Relaxed surfaces of Sc4ZrN5 (Immm)

Miller indices refer to the conventional cell with roughly a = 3.2 Å, b = 4.5 Å, c = 16.0 Å. A slab's termination, or an adsorbate's site, needn't be the most stable one. Unless it was free, the lattice is the bulk crystal's, which may come from another functional.

A (010) slab (20 N, 16 Sc and 4 Zr atoms), relaxed in r2SCAN:
40
Lattice="3.193 0 0 0 15.9697 0 0 0 21.7621" pbc="T T F"
N 1.596 1.568 7.503
N 1.596 4.784 7.528
N 1.596 11.186 7.528
N 1.596 14.402 7.503
Zr 0 0 7.6
Sc 0 3.234 7.571
Sc 0 6.372 7.561
N 1.596 7.985 7.556
Sc 0 9.598 7.561
Sc 0 12.736 7.571
N 0 0 9.707
N 0 3.194 9.73
N 0 6.387 9.74
N 0 9.582 9.74
N 0 12.776 9.73
Sc 1.596 1.644 9.763
Sc 1.596 4.783 9.758
Zr 1.596 7.985 9.757
Sc 1.596 11.187 9.758
Sc 1.596 14.326 9.763
Zr 0 0 12.005
N 1.596 1.597 12.022
Sc 0 3.202 12.004
N 1.596 4.791 12.032
Sc 0 6.341 11.999
Sc 0 9.629 11.999
N 1.596 11.179 12.032
Sc 0 12.768 12.004
N 1.596 14.372 12.022
N 1.596 7.985 12.055
N 0 0 14.206
Sc 1.596 1.613 14.201
N 0 3.201 14.234
Sc 1.596 4.751 14.191
Zr 1.596 7.985 14.162
Sc 1.596 11.219 14.191
N 0 12.769 14.234
Sc 1.596 14.356 14.201
N 0 6.417 14.259
N 0 9.553 14.259

A (010) slab with O added as an adsorbate (40 N, 1 O, 32 Sc and 8 Zr atoms), relaxed in r2SCAN with the first 40 atoms held:
81
Lattice="6.3859 0 0 0 15.9697 0 0 0 21.7621" pbc="T T F"
Zr 0 0 6.35
Zr 3.193 0 6.35
N 1.596 1.568 6.253
N 4.789 1.568 6.253
Sc 0 3.234 6.321
Sc 3.193 3.234 6.321
N 1.596 4.784 6.278
N 4.789 4.784 6.278
Sc 0 6.372 6.311
Sc 3.193 6.372 6.311
N 1.596 7.985 6.306
N 4.789 7.985 6.306
Sc 0 9.598 6.311
Sc 3.193 9.598 6.311
N 1.596 11.186 6.278
N 4.789 11.186 6.278
Sc 0 12.736 6.321
Sc 3.193 12.736 6.321
N 1.596 14.402 6.253
N 4.789 14.402 6.253
N 0 0 8.457
N 3.193 0 8.457
Sc 1.596 1.644 8.513
Sc 4.789 1.644 8.513
N 0 3.194 8.48
N 3.193 3.194 8.48
Sc 1.596 4.783 8.508
Sc 4.789 4.783 8.508
N 0 6.387 8.49
N 3.193 6.387 8.49
Zr 1.596 7.985 8.507
Zr 4.789 7.985 8.507
N 0 9.582 8.49
N 3.193 9.582 8.49
Sc 1.596 11.187 8.508
Sc 4.789 11.187 8.508
N 0 12.776 8.48
N 3.193 12.776 8.48
Sc 1.596 14.326 8.513
Sc 4.789 14.326 8.513
Sc 0 3.207 10.742
Sc 0 12.763 10.742
Zr 0 0 10.752
Zr 3.193 0 10.751
N 1.595 1.588 10.76
N 4.791 1.588 10.76
Sc 3.193 3.221 10.752
N 1.615 4.783 10.759
N 4.771 4.783 10.759
Sc 0 6.378 10.782
Sc 3.193 6.398 10.824
N 1.594 7.985 10.802
N 4.792 7.985 10.802
Sc 0 9.591 10.782
Sc 3.193 9.572 10.824
N 1.615 11.186 10.759
N 4.771 11.186 10.759
Sc 3.193 12.749 10.752
N 1.595 14.381 10.76
N 4.791 14.381 10.76
N 0 6.225 12.837
N 0 9.745 12.837
N 0 0 12.941
N 3.193 0 12.939
Sc 1.598 1.616 12.948
Sc 4.788 1.616 12.948
Sc 1.58 4.749 12.926
Sc 4.806 4.749 12.926
Sc 1.58 11.221 12.926
Sc 4.806 11.221 12.926
Sc 1.598 14.353 12.948
Sc 4.788 14.353 12.948
N 0 3.171 12.956
N 3.193 3.167 12.962
N 0 12.798 12.956
N 3.193 12.802 12.962
N 3.193 6.436 13.065
N 3.193 9.533 13.065
Zr 1.501 7.985 13.232
Zr 4.885 7.985 13.232
O 0 7.985 14.618

A (010) slab with O added as an adsorbate (40 N, 1 O, 32 Sc and 8 Zr atoms), relaxed in r2SCAN with the first 40 atoms held:
81
Lattice="6.3859 0 0 0 15.9697 0 0 0 21.7621" pbc="T T F"
Zr 0 0 6.35
Zr 3.193 0 6.35
N 1.596 1.568 6.253
N 4.789 1.568 6.253
Sc 0 3.234 6.321
Sc 3.193 3.234 6.321
N 1.596 4.784 6.278
N 4.789 4.784 6.278
Sc 0 6.372 6.311
Sc 3.193 6.372 6.311
N 1.596 7.985 6.306
N 4.789 7.985 6.306
Sc 0 9.598 6.311
Sc 3.193 9.598 6.311
N 1.596 11.186 6.278
N 4.789 11.186 6.278
Sc 0 12.736 6.321
Sc 3.193 12.736 6.321
N 1.596 14.402 6.253
N 4.789 14.402 6.253
N 0 0 8.457
N 3.193 0 8.457
Sc 1.596 1.644 8.513
Sc 4.789 1.644 8.513
N 0 3.194 8.48
N 3.193 3.194 8.48
Sc 1.596 4.783 8.508
Sc 4.789 4.783 8.508
N 0 6.387 8.49
N 3.193 6.387 8.49
Zr 1.596 7.985 8.507
Zr 4.789 7.985 8.507
N 0 9.582 8.49
N 3.193 9.582 8.49
Sc 1.596 11.187 8.508
Sc 4.789 11.187 8.508
N 0 12.776 8.48
N 3.193 12.776 8.48
Sc 1.596 14.326 8.513
Sc 4.789 14.326 8.513
N 1.596 7.985 10.657
Zr 0 0 10.758
Zr 3.193 0 10.758
N 1.596 1.593 10.767
N 4.789 1.594 10.77
Sc 3.195 3.217 10.76
Sc 6.384 3.217 10.76
N 1.596 4.8 10.792
N 4.789 4.791 10.769
Sc 0.035 6.382 10.799
Sc 3.158 6.382 10.799
N 4.789 7.985 10.818
Sc 0.035 9.588 10.799
Sc 3.158 9.588 10.799
N 1.596 11.17 10.792
N 4.789 11.179 10.769
Sc 3.195 12.752 10.76
Sc 6.384 12.752 10.76
N 1.596 14.377 10.767
N 4.789 14.376 10.77
N 3.194 0 12.946
N 6.384 0 12.946
Sc 4.789 4.777 12.949
Sc 4.789 11.192 12.949
Sc 1.596 1.618 12.955
Sc 4.789 1.62 12.957
N 0.006 3.191 12.971
N 3.187 3.191 12.971
Sc 1.596 4.753 12.971
N 3.235 6.388 12.978
N 6.344 6.388 12.978
Zr 4.789 7.985 12.963
N 3.235 9.582 12.978
N 6.344 9.582 12.978
Sc 1.596 11.217 12.971
N 0.006 12.778 12.971
N 3.187 12.778 12.971
Sc 4.789 14.349 12.957
Sc 1.596 14.352 12.955
Zr 1.596 7.985 13.494
O 1.596 7.985 15.278

A (010) slab (40 N, 32 Sc and 8 Zr atoms), relaxed in HSE06+D4 with the first 40 atoms held:
80
Lattice="6.3859 0 0 0 15.9697 0 0 0 21.7621" pbc="T T F"
Zr 0 0 6.35
Zr 3.193 0 6.35
N 1.596 1.568 6.253
N 4.789 1.568 6.253
Sc 0 3.234 6.321
Sc 3.193 3.234 6.321
N 1.596 4.784 6.278
N 4.789 4.784 6.278
Sc 0 6.372 6.311
Sc 3.193 6.372 6.311
N 1.596 7.985 6.306
N 4.789 7.985 6.306
Sc 0 9.598 6.311
Sc 3.193 9.598 6.311
N 1.596 11.186 6.278
N 4.789 11.186 6.278
Sc 0 12.736 6.321
Sc 3.193 12.736 6.321
N 1.596 14.402 6.253
N 4.789 14.402 6.253
N 0 0 8.457
N 3.193 0 8.457
Sc 1.596 1.644 8.513
Sc 4.789 1.644 8.513
N 0 3.194 8.48
N 3.193 3.194 8.48
Sc 1.596 4.783 8.508
Sc 4.789 4.783 8.508
N 0 6.387 8.49
N 3.193 6.387 8.49
Zr 1.596 7.985 8.507
Zr 4.789 7.985 8.507
N 0 9.582 8.49
N 3.193 9.582 8.49
Sc 1.596 11.187 8.508
Sc 4.789 11.187 8.508
N 0 12.776 8.48
N 3.193 12.776 8.48
Sc 1.596 14.326 8.513
Sc 4.789 14.326 8.513
Zr 0 0 10.719
Zr 3.193 0 10.719
N 1.596 1.59 10.739
N 4.789 1.59 10.739
Sc 0 3.206 10.721
Sc 3.193 3.206 10.721
N 1.596 4.788 10.746
N 4.789 4.788 10.746
Sc 0 6.347 10.716
Sc 3.193 6.347 10.716
Sc 0 9.623 10.716
Sc 3.193 9.623 10.716
N 1.596 11.181 10.746
N 4.789 11.181 10.746
Sc 0 12.763 10.721
Sc 3.193 12.763 10.721
N 1.596 14.38 10.739
N 4.789 14.38 10.739
N 1.596 7.985 10.769
N 4.789 7.985 10.769
N 0 0 12.908
N 3.193 0 12.908
Sc 1.596 1.614 12.896
Sc 4.789 1.614 12.896
N 0 3.199 12.929
N 3.193 3.199 12.929
Sc 1.596 4.757 12.884
Sc 4.789 4.757 12.884
Zr 1.596 7.985 12.858
Zr 4.789 7.985 12.858
Sc 1.596 11.213 12.884
Sc 4.789 11.213 12.884
N 0 12.77 12.929
N 3.193 12.77 12.929
Sc 1.596 14.356 12.896
Sc 4.789 14.356 12.896
N 0 6.418 12.956
N 3.193 6.418 12.956
N 0 9.551 12.956
N 3.193 9.551 12.956

A (010) slab with O added as an adsorbate (40 N, 1 O, 32 Sc and 8 Zr atoms), relaxed in HSE06+D4 with the first 40 atoms held:
81
Lattice="6.3859 0 0 0 15.9697 0 0 0 21.7621" pbc="T T F"
Zr 0 0 6.35
Zr 3.193 0 6.35
N 1.596 1.568 6.253
N 4.789 1.568 6.253
Sc 0 3.234 6.321
Sc 3.193 3.234 6.321
N 1.596 4.784 6.278
N 4.789 4.784 6.278
Sc 0 6.372 6.311
Sc 3.193 6.372 6.311
N 1.596 7.985 6.306
N 4.789 7.985 6.306
Sc 0 9.598 6.311
Sc 3.193 9.598 6.311
N 1.596 11.186 6.278
N 4.789 11.186 6.278
Sc 0 12.736 6.321
Sc 3.193 12.736 6.321
N 1.596 14.402 6.253
N 4.789 14.402 6.253
N 0 0 8.457
N 3.193 0 8.457
Sc 1.596 1.644 8.513
Sc 4.789 1.644 8.513
N 0 3.194 8.48
N 3.193 3.194 8.48
Sc 1.596 4.783 8.508
Sc 4.789 4.783 8.508
N 0 6.387 8.49
N 3.193 6.387 8.49
Zr 1.596 7.985 8.507
Zr 4.789 7.985 8.507
N 0 9.582 8.49
N 3.193 9.582 8.49
Sc 1.596 11.187 8.508
Sc 4.789 11.187 8.508
N 0 12.776 8.48
N 3.193 12.776 8.48
Sc 1.596 14.326 8.513
Sc 4.789 14.326 8.513
Zr 0 0 10.71
Zr 3.193 0 10.707
N 1.595 1.589 10.728
N 4.791 1.589 10.728
Sc 0 3.193 10.708
Sc 3.193 3.209 10.717
N 1.616 4.785 10.721
N 4.77 4.785 10.721
Sc 0 6.37 10.746
Sc 0 9.6 10.746
N 1.616 11.185 10.721
N 4.77 11.185 10.721
Sc 0 12.777 10.708
Sc 3.193 12.761 10.717
N 1.595 14.381 10.728
N 4.791 14.381 10.728
Sc 3.193 6.391 10.793
N 1.591 7.985 10.764
N 4.795 7.985 10.764
Sc 3.193 9.579 10.793
N 0 6.222 12.778
N 0 9.748 12.778
N 0 0 12.897
N 3.193 0 12.896
Sc 1.599 1.608 12.89
Sc 4.787 1.608 12.89
N 0 3.177 12.902
N 3.193 3.174 12.908
Sc 1.577 4.739 12.87
Sc 4.809 4.739 12.87
Sc 1.577 11.231 12.87
Sc 4.809 11.231 12.87
N 0 12.793 12.902
N 3.193 12.795 12.908
Sc 1.599 14.362 12.89
Sc 4.787 14.362 12.89
N 3.193 6.445 13.001
N 3.193 9.524 13.001
Zr 1.5 7.985 13.161
Zr 4.886 7.985 13.161
O 0 7.985 14.526

A (010) slab (20 N, 16 Sc and 4 Zr atoms), relaxed in RPBE:
40
Lattice="3.2237 0 0 0 16.1256 0 0 0 21.827" pbc="T T F"
N 1.612 1.576 7.496
N 1.612 4.827 7.518
N 1.612 11.299 7.518
N 1.612 14.549 7.496
Zr 0 0 7.61
Sc 0 3.265 7.575
Sc 0 6.434 7.567
N 1.612 8.063 7.551
Sc 0 9.692 7.567
Sc 0 12.861 7.575
N 0 0 9.73
Sc 1.612 1.659 9.786
N 0 3.225 9.75
Sc 1.612 4.83 9.777
N 0 6.453 9.76
Zr 1.612 8.063 9.775
N 0 9.672 9.76
Sc 1.612 11.295 9.777
N 0 12.901 9.75
Sc 1.612 14.467 9.786
Sc 0 3.233 12.05
Sc 0 6.404 12.041
Sc 0 9.722 12.041
Sc 0 12.893 12.05
Zr 0 0 12.052
N 1.612 1.61 12.067
N 1.612 4.838 12.077
N 1.612 8.063 12.097
N 1.612 11.288 12.077
N 1.612 14.516 12.067
Zr 1.612 8.063 14.217
N 0 0 14.276
Sc 1.612 1.629 14.26
N 0 3.236 14.309
Sc 1.612 4.798 14.252
N 0 6.487 14.331
N 0 9.639 14.331
Sc 1.612 11.328 14.252
N 0 12.89 14.309
Sc 1.612 14.497 14.26

A (010) slab with H added as an adsorbate (1 H, 40 N, 32 Sc and 8 Zr atoms), relaxed in RPBE with the first 40 atoms held:
81
Lattice="6.4474 0 0 0 16.1256 0 0 0 21.827" pbc="T T F"
N 1.612 1.576 6.246
N 4.836 1.576 6.246
N 1.612 14.549 6.246
N 4.836 14.549 6.246
Sc 0 3.265 6.325
Sc 3.224 3.265 6.325
N 1.612 4.827 6.268
N 4.836 4.827 6.268
Sc 0 6.434 6.317
Sc 3.224 6.434 6.317
N 1.612 8.063 6.301
N 4.836 8.063 6.301
Sc 0 9.692 6.317
Sc 3.224 9.692 6.317
N 1.612 11.299 6.268
N 4.836 11.299 6.268
Sc 0 12.861 6.325
Sc 3.224 12.861 6.325
Zr 0 0 6.36
Zr 3.224 0 6.36
N 0 0 8.48
N 3.224 0 8.48
Sc 1.612 1.659 8.536
Sc 4.836 1.659 8.536
N 0 3.225 8.5
N 3.224 3.225 8.5
Sc 1.612 4.83 8.527
Sc 4.836 4.83 8.527
N 0 6.453 8.51
N 3.224 6.453 8.51
Zr 1.612 8.063 8.525
Zr 4.836 8.063 8.525
N 0 9.672 8.51
N 3.224 9.672 8.51
Sc 1.612 11.295 8.527
Sc 4.836 11.295 8.527
N 0 12.901 8.5
N 3.224 12.901 8.5
Sc 1.612 14.467 8.536
Sc 4.836 14.467 8.536
Zr 0 0.002 10.79
Zr 3.224 0.012 10.765
N 1.612 1.619 10.81
N 4.836 1.619 10.81
Sc 0 3.232 10.79
Sc 3.224 3.233 10.791
N 1.612 4.838 10.82
N 4.835 4.838 10.82
Sc 0 6.403 10.782
Sc 3.224 6.403 10.783
N 1.612 8.058 10.841
N 4.835 8.058 10.841
Sc 0 9.713 10.787
Sc 3.224 9.698 10.771
N 1.603 11.293 10.838
N 4.844 11.293 10.838
Sc 0 12.897 10.762
Sc 3.224 12.896 10.795
N 1.604 14.504 10.824
N 4.844 14.504 10.824
N 0 0.002 13.03
Sc 1.609 1.647 12.998
Sc 4.839 1.647 12.998
Sc 1.612 4.802 12.992
Sc 4.835 4.802 12.992
Zr 1.607 8.043 12.959
Zr 4.84 8.043 12.959
Sc 1.665 11.258 12.979
Sc 4.783 11.258 12.979
Sc 1.663 14.564 12.988
Sc 4.785 14.564 12.988
N 3.224 16.119 13.039
N 0 3.231 13.053
N 3.224 3.231 13.052
N 0 6.476 13.076
N 3.224 6.477 13.078
N 0 9.639 13.084
N 3.224 9.656 13.078
N 3.224 12.892 13.063
N 0 12.89 13.221
H 0 12.893 14.26

A (010) slab with H added as an adsorbate (1 H, 40 N, 32 Sc and 8 Zr atoms), relaxed in RPBE with the first 40 atoms held:
81
Lattice="6.4474 0 0 0 16.1256 0 0 0 21.827" pbc="T T F"
N 1.612 1.576 6.246
N 4.836 1.576 6.246
N 1.612 14.549 6.246
N 4.836 14.549 6.246
Sc 0 3.265 6.325
Sc 3.224 3.265 6.325
N 1.612 4.827 6.268
N 4.836 4.827 6.268
Sc 0 6.434 6.317
Sc 3.224 6.434 6.317
N 1.612 8.063 6.301
N 4.836 8.063 6.301
Sc 0 9.692 6.317
Sc 3.224 9.692 6.317
N 1.612 11.299 6.268
N 4.836 11.299 6.268
Sc 0 12.861 6.325
Sc 3.224 12.861 6.325
Zr 0 0 6.36
Zr 3.224 0 6.36
N 0 0 8.48
N 3.224 0 8.48
Sc 1.612 1.659 8.536
Sc 4.836 1.659 8.536
N 0 3.225 8.5
N 3.224 3.225 8.5
Sc 1.612 4.83 8.527
Sc 4.836 4.83 8.527
N 0 6.453 8.51
N 3.224 6.453 8.51
Zr 1.612 8.063 8.525
Zr 4.836 8.063 8.525
N 0 9.672 8.51
N 3.224 9.672 8.51
Sc 1.612 11.295 8.527
Sc 4.836 11.295 8.527
N 0 12.901 8.5
N 3.224 12.901 8.5
Sc 1.612 14.467 8.536
Sc 4.836 14.467 8.536
Zr 3.224 0 10.806
Zr 6.447 0 10.806
N 1.612 1.606 10.813
N 4.836 1.606 10.814
Sc -0.001 3.247 10.799
Sc 3.224 3.247 10.799
N 1.612 4.843 10.829
N 4.836 4.837 10.82
Sc 0.027 6.436 10.812
Sc 3.197 6.436 10.812
N 1.612 8.063 10.77
Sc 0.027 9.689 10.812
Sc 3.197 9.689 10.812
N 1.612 11.283 10.829
N 4.836 11.289 10.82
Sc -0.001 12.879 10.799
Sc 3.224 12.879 10.799
N 1.612 14.52 10.813
N 4.836 14.519 10.814
N 4.836 8.063 10.852
N -0.001 0 13.015
N 3.224 0 13.015
Sc 1.612 1.635 13.01
Sc 4.836 1.637 13.012
N 0.002 3.231 13.049
N 3.222 3.231 13.049
Sc 1.612 4.803 13.015
Sc 4.836 4.815 12.992
Zr 4.836 8.063 12.984
Sc 1.612 11.323 13.015
Sc 4.836 11.311 12.992
N 0.002 12.894 13.049
N 3.222 12.894 13.049
Sc 1.612 14.49 13.01
Sc 4.836 14.488 13.012
N 3.233 6.481 13.057
N 6.438 6.481 13.057
N 3.233 9.644 13.057
N 6.438 9.644 13.057
Zr 1.612 8.063 13.268
H 1.612 8.063 15.212

A (010) slab with OH added as an adsorbate (1 H, 40 N, 1 O, 32 Sc and 8 Zr atoms), relaxed in RPBE with the first 40 atoms held:
82
Lattice="6.4474 0 0 0 16.1256 0 0 0 21.827" pbc="T T F"
N 1.612 1.576 6.246
N 4.836 1.576 6.246
N 1.612 14.549 6.246
N 4.836 14.549 6.246
Sc 0 3.265 6.325
Sc 3.224 3.265 6.325
N 1.612 4.827 6.268
N 4.836 4.827 6.268
Sc 0 6.434 6.317
Sc 3.224 6.434 6.317
N 1.612 8.063 6.301
N 4.836 8.063 6.301
Sc 0 9.692 6.317
Sc 3.224 9.692 6.317
N 1.612 11.299 6.268
N 4.836 11.299 6.268
Sc 0 12.861 6.325
Sc 3.224 12.861 6.325
Zr 0 0 6.36
Zr 3.224 0 6.36
N 0 0 8.48
N 3.224 0 8.48
Sc 1.612 1.659 8.536
Sc 4.836 1.659 8.536
N 0 3.225 8.5
N 3.224 3.225 8.5
Sc 1.612 4.83 8.527
Sc 4.836 4.83 8.527
N 0 6.453 8.51
N 3.224 6.453 8.51
Zr 1.612 8.063 8.525
Zr 4.836 8.063 8.525
N 0 9.672 8.51
N 3.224 9.672 8.51
Sc 1.612 11.295 8.527
Sc 4.836 11.295 8.527
N 0 12.901 8.5
N 3.224 12.901 8.5
Sc 1.612 14.467 8.536
Sc 4.836 14.467 8.536
Zr 3.225 0 10.804
Zr 6.447 0 10.804
N 1.612 1.606 10.812
N 4.836 1.607 10.813
Sc -0.001 3.245 10.796
Sc 3.225 3.245 10.796
N 1.612 4.842 10.829
N 4.836 4.837 10.816
Sc 0.03 6.437 10.814
Sc 3.195 6.436 10.813
N 1.61 8.063 10.788
N 4.836 8.063 10.846
Sc 0.029 9.689 10.814
Sc 3.195 9.69 10.812
N 1.612 11.283 10.829
N 4.836 11.289 10.816
Sc 3.225 12.881 10.796
Sc 6.447 12.88 10.796
N 1.612 14.52 10.812
N 4.836 14.519 10.813
N 0 0 13.016
N 3.225 0 13.016
Sc 1.612 1.634 13.007
Sc 4.836 1.637 13.009
N 0.003 3.231 13.049
N 3.222 3.231 13.049
Sc 1.613 4.797 13.007
Sc 4.836 4.818 12.987
Zr 4.832 8.063 12.966
Sc 1.613 11.329 13.007
Sc 4.836 11.308 12.987
N 0.003 12.895 13.049
N 3.221 12.895 13.049
Sc 1.612 14.492 13.007
Sc 4.836 14.488 13.009
N 3.241 6.477 13.051
N 6.432 6.477 13.056
N 3.239 9.648 13.051
N 6.431 9.649 13.057
Zr 1.61 8.063 13.337
O 1.634 8.062 15.353
H 0.996 8.07 16.075

A (010) slab with OH added as an adsorbate (1 H, 40 N, 1 O, 32 Sc and 8 Zr atoms), relaxed in RPBE with the first 40 atoms held:
82
Lattice="6.4474 0 0 0 16.1256 0 0 0 21.827" pbc="T T F"
N 1.612 1.576 6.246
N 4.836 1.576 6.246
N 1.612 14.549 6.246
N 4.836 14.549 6.246
Sc 0 3.265 6.325
Sc 3.224 3.265 6.325
N 1.612 4.827 6.268
N 4.836 4.827 6.268
Sc 0 6.434 6.317
Sc 3.224 6.434 6.317
N 1.612 8.063 6.301
N 4.836 8.063 6.301
Sc 0 9.692 6.317
Sc 3.224 9.692 6.317
N 1.612 11.299 6.268
N 4.836 11.299 6.268
Sc 0 12.861 6.325
Sc 3.224 12.861 6.325
Zr 0 0 6.36
Zr 3.224 0 6.36
N 0 0 8.48
N 3.224 0 8.48
Sc 1.612 1.659 8.536
Sc 4.836 1.659 8.536
N 0 3.225 8.5
N 3.224 3.225 8.5
Sc 1.612 4.83 8.527
Sc 4.836 4.83 8.527
N 0 6.453 8.51
N 3.224 6.453 8.51
Zr 1.612 8.063 8.525
Zr 4.836 8.063 8.525
N 0 9.672 8.51
N 3.224 9.672 8.51
Sc 1.612 11.295 8.527
Sc 4.836 11.295 8.527
N 0 12.901 8.5
N 3.224 12.901 8.5
Sc 1.612 14.467 8.536
Sc 4.836 14.467 8.536
N 1.612 1.598 10.826
N 4.835 1.601 10.808
Sc 0 3.236 10.8
Sc 3.223 3.236 10.8
N 1.612 4.835 10.821
N 4.835 4.834 10.823
Sc -0.001 6.406 10.787
Sc 3.224 6.406 10.787
N 1.612 8.064 10.842
N 4.836 8.064 10.843
Sc 0 9.727 10.79
Sc 3.225 9.726 10.789
N 1.612 11.296 10.832
N 4.837 11.288 10.817
Sc 0.018 12.906 10.828
Sc 3.208 12.905 10.827
N 1.61 14.538 10.754
N 4.835 14.521 10.832
Zr 0.017 16.104 10.846
Zr 3.205 16.104 10.845
N 3.249 0.03 12.998
N 6.417 0.032 12.999
Sc 1.611 1.643 13.034
Sc 4.835 1.627 13.018
Sc 1.612 4.805 12.999
Sc 4.835 4.803 12.999
Zr 1.612 8.065 12.963
Zr 4.836 8.064 12.963
Sc 1.616 11.329 13.011
Sc 4.836 11.333 13
N 3.249 12.87 13.032
N 6.429 12.877 13.044
Sc 4.832 14.483 13.042
N 0.004 3.239 13.051
N 3.219 3.239 13.05
N -0.001 6.485 13.073
N 3.225 6.485 13.073
N 0.004 9.633 13.072
N 3.222 9.634 13.071
Sc 1.61 14.502 13.409
O 1.658 14.596 15.361
H 1.12 14.328 16.114

A (010) slab (40 N, 32 Sc and 8 Zr atoms), relaxed in RPBE with the first 40 atoms held:
80
Lattice="6.4474 0 0 0 16.1256 0 0 0 21.827" pbc="T T F"
N 1.612 1.576 6.246
N 4.836 1.576 6.246
N 1.612 14.549 6.246
N 4.836 14.549 6.246
Sc 0 3.265 6.325
Sc 3.224 3.265 6.325
N 1.612 4.827 6.268
N 4.836 4.827 6.268
Sc 0 6.434 6.317
Sc 3.224 6.434 6.317
N 1.612 8.063 6.301
N 4.836 8.063 6.301
Sc 0 9.692 6.317
Sc 3.224 9.692 6.317
N 1.612 11.299 6.268
N 4.836 11.299 6.268
Sc 0 12.861 6.325
Sc 3.224 12.861 6.325
Zr 0 0 6.36
Zr 3.224 0 6.36
N 0 0 8.48
N 3.224 0 8.48
Sc 1.612 1.659 8.536
Sc 4.836 1.659 8.536
N 0 3.225 8.5
N 3.224 3.225 8.5
Sc 1.612 4.83 8.527
Sc 4.836 4.83 8.527
N 0 6.453 8.51
N 3.224 6.453 8.51
Zr 1.612 8.063 8.525
Zr 4.836 8.063 8.525
N 0 9.672 8.51
N 3.224 9.672 8.51
Sc 1.612 11.295 8.527
Sc 4.836 11.295 8.527
N 0 12.901 8.5
N 3.224 12.901 8.5
Sc 1.612 14.467 8.536
Sc 4.836 14.467 8.536
Zr 0 0 10.801
Zr 3.224 0 10.801
N 1.612 1.609 10.814
N 4.836 1.609 10.814
Sc 0 3.236 10.798
Sc 3.224 3.236 10.797
N 1.612 4.837 10.824
N 4.836 4.837 10.824
Sc 0 6.405 10.789
Sc 3.224 6.405 10.789
N 1.612 8.063 10.845
N 4.835 8.063 10.845
Sc 0 9.721 10.789
Sc 3.223 9.721 10.789
N 1.612 11.289 10.824
N 4.835 11.289 10.824
Sc 0 12.89 10.797
Sc 3.224 12.89 10.798
N 1.612 14.517 10.814
N 4.836 14.516 10.814
N 0 0 13.021
N 3.224 0 13.021
Sc 1.612 1.631 13.008
Sc 4.836 1.63 13.008
Sc 1.612 4.801 12.999
Sc 4.836 4.801 12.999
Zr 1.611 8.063 12.965
Zr 4.836 8.063 12.964
Sc 1.611 11.325 13
Sc 4.836 11.325 12.999
Sc 1.612 14.495 13.008
Sc 4.836 14.495 13.008
N 0 3.233 13.055
N 3.224 3.233 13.055
N 0.001 6.485 13.077
N 3.225 6.484 13.077
N 3.223 9.641 13.077
N 6.447 9.642 13.077
N 0 12.893 13.055
N 3.223 12.893 13.055

A (105) slab (20 N, 16 Sc and 4 Zr atoms), relaxed in RPBE:
40
Lattice="4.5513 0 0 -2.2757 11.4 0 0 0 21.8893" pbc="T T F"
N 0 2.276 7.548
N 2.276 4.586 7.537
N 0 6.847 7.529
N 2.276 9.091 7.544
Sc 0 0.017 7.614
Sc 2.276 2.242 7.601
Sc 0 4.521 7.585
Zr 2.276 6.867 7.613
Sc 0 9.165 7.619
N 0 11.396 7.561
N 2.276 6.846 9.743
Sc 2.276 0.002 9.806
Sc 0 2.261 9.797
N 2.276 2.277 9.789
Zr 2.276 4.543 9.807
N 0 4.562 9.78
Sc 0 6.86 9.824
N 0 9.126 9.795
Sc 2.276 9.151 9.826
N 2.276 11.396 9.8
N 2.276 0.001 12.147
N 0 2.285 12.11
Zr 2.276 2.304 12.082
Sc 0 4.586 12.093
N 2.276 4.57 12.101
Sc 2.276 6.846 12.083
N 0 6.851 12.09
Sc 0 9.096 12.064
N 2.276 9.121 12.095
Sc 2.276 11.387 12.066
Sc 0 2.326 14.304
N 0 4.571 14.341
Sc 2.276 4.605 14.289
Sc 0 6.83 14.275
N 2.276 6.851 14.328
Sc 2.276 9.082 14.27
N 0 9.156 14.346
Zr 0 11.38 14.276
N 0 0 14.36
N 2.276 2.261 14.352

A (105) slab with H added as an adsorbate (1 H, 40 N, 32 Sc and 8 Zr atoms), relaxed in RPBE with the first 40 atoms held:
81
Lattice="9.1026 0 0 -2.2757 11.4 0 0 0 21.8893" pbc="T T F"
N 0 2.276 6.298
N 4.551 2.276 6.298
Sc 0 4.521 6.335
Sc 4.551 4.521 6.335
N 2.276 4.586 6.287
N 6.827 4.586 6.287
N 0 6.847 6.279
N 4.551 6.847 6.279
N 2.276 9.091 6.294
N 6.827 9.091 6.294
N 0 11.396 6.311
N 4.551 11.396 6.311
Sc 0 0.017 6.364
Sc 4.551 0.017 6.364
Sc 2.276 2.242 6.351
Sc 6.827 2.242 6.351
Zr 2.276 6.867 6.363
Zr 6.827 6.867 6.363
Sc 0 9.165 6.369
Sc 4.551 9.165 6.369
Sc 0 2.261 8.547
N 2.276 2.277 8.539
Sc 4.551 2.261 8.547
N 6.827 2.277 8.539
N 0 4.562 8.53
N 4.551 4.562 8.53
N 2.276 6.846 8.493
N 6.827 6.846 8.493
N 0 9.126 8.545
N 4.551 9.126 8.545
N -2.276 11.396 8.55
N 2.276 11.396 8.55
Sc 2.276 0.002 8.556
Sc 6.827 0.002 8.556
Zr 2.276 4.543 8.557
Zr 6.827 4.543 8.557
Sc 0 6.86 8.574
Sc 4.551 6.86 8.574
Sc 2.276 9.151 8.576
Sc 6.827 9.151 8.576
Zr 2.278 2.307 10.824
Zr 6.824 2.309 10.824
Sc 0 4.582 10.806
Sc 4.551 4.582 10.812
Sc 2.279 6.843 10.828
Sc 6.824 6.844 10.827
N 4.552 6.856 10.836
Sc 0.001 9.112 10.796
N 2.276 9.122 10.838
Sc 4.55 9.102 10.8
N 6.826 9.126 10.84
Sc 2.276 11.392 10.8
Sc 6.826 11.386 10.799
N 0 2.293 10.875
N 4.551 2.284 10.856
N 2.268 4.576 10.868
N 6.835 4.576 10.868
N -0.001 6.844 10.854
N 0.002 11.394 10.887
N 4.549 11.397 10.887
Sc 0 2.227 13.038
Sc 4.552 2.301 13.043
Sc 2.36 4.603 13.021
Sc 6.742 4.604 13.021
Sc -0.001 6.923 13.005
Sc 4.552 6.86 13.015
Sc 2.286 9.088 13.008
Sc 6.817 9.094 13.01
Zr 0.013 11.384 13.013
Zr 4.538 11.383 13.013
N 0 0.003 13.105
N 2.28 2.249 13.123
N 6.822 2.251 13.121
N 4.551 4.575 13.101
N 2.279 6.858 13.082
N 6.823 6.86 13.084
N 0.001 9.144 13.092
N 4.55 9.153 13.09
N 2.275 11.396 13.102
N 0 4.569 13.252
H 0.001 4.607 14.289
